Relaxed crystal structures

Ag2Sc2ZrO6 (C2/m), relaxed in r2SCAN:
{"group": "C2/m", "cell": {"a": 5.586, "b": 9.673, "c": 6.488, "beta": 106.83}, "sites": [["Zr", "2a", 0, 0, 0], ["Sc", "4g", 0, 0.3397, 0], ["Ag", "4h", 0, 0.1705, 0.5], ["O", "4i", 0.38, 0, 0.1547], ["O", "8j", 0.3921, 0.3324, 0.1659]]}

PbZrO3 (R-3), relaxed in r2SCAN:
{"group": "R-3", "cell": {"a": 5.549, "c": 19.65}, "sites": [["Pb", "6c", 0, 0, 0.1129], ["Zr", "6c", 0, 0, 0.3346], ["O", "18f", 0.3597, 0.0017, 0.0567]]}

ScSbO3 (R-3), relaxed in r2SCAN:
{"group": "R-3", "cell": {"a": 5.284, "c": 21.176}, "sites": [["Sb", "6c", 0, 0, 0.0977], ["Sc", "6c", 0, 0, 0.3332], ["O", "18f", 0.3286, -0.0003, 0.0533]]}

ScAsO3 (R-3), relaxed in r2SCAN:
{"group": "R-3", "cell": {"a": 5.159, "c": 19.874}, "sites": [["As", "6c", 0, 0, 0.0977], ["Sc", "6c", 0, 0, 0.333], ["O", "18f", 0.3118, -0.0007, 0.0566]]}

BiScO3 (R-3), relaxed in r2SCAN:
{"group": "R-3", "cell": {"a": 5.413, "c": 19.11}, "sites": [["Bi", "6c", 0, 0, 0.1097], ["Sc", "6c", 0, 0, 0.3345], ["O", "18f", 0.3446, 0.0023, 0.0591]]}

ScSbO3 (R3m), relaxed in r2SCAN:
{"group": "R3m", "cell": {"a": 5.857, "c": 7.466}, "sites": [["Sc", "3a", 0, 0, 0], ["Sb", "3a", 0, 0, 0.3939], ["O", "9b", 0.182, 0.818, 0.8879]]}

ScSbO3 (P-31c), relaxed in r2SCAN:
{"group": "P-31c", "cell": {"a": 5.284, "c": 14.117}, "sites": [["Sc", "2a", 0, 0, 0.25], ["Sc", "2d", "2/3", "1/3", 0.25], ["Sb", "4f", "1/3", "2/3", 0.1034], ["O", "12i", 0.6621, 0.6668, 0.3299]]}
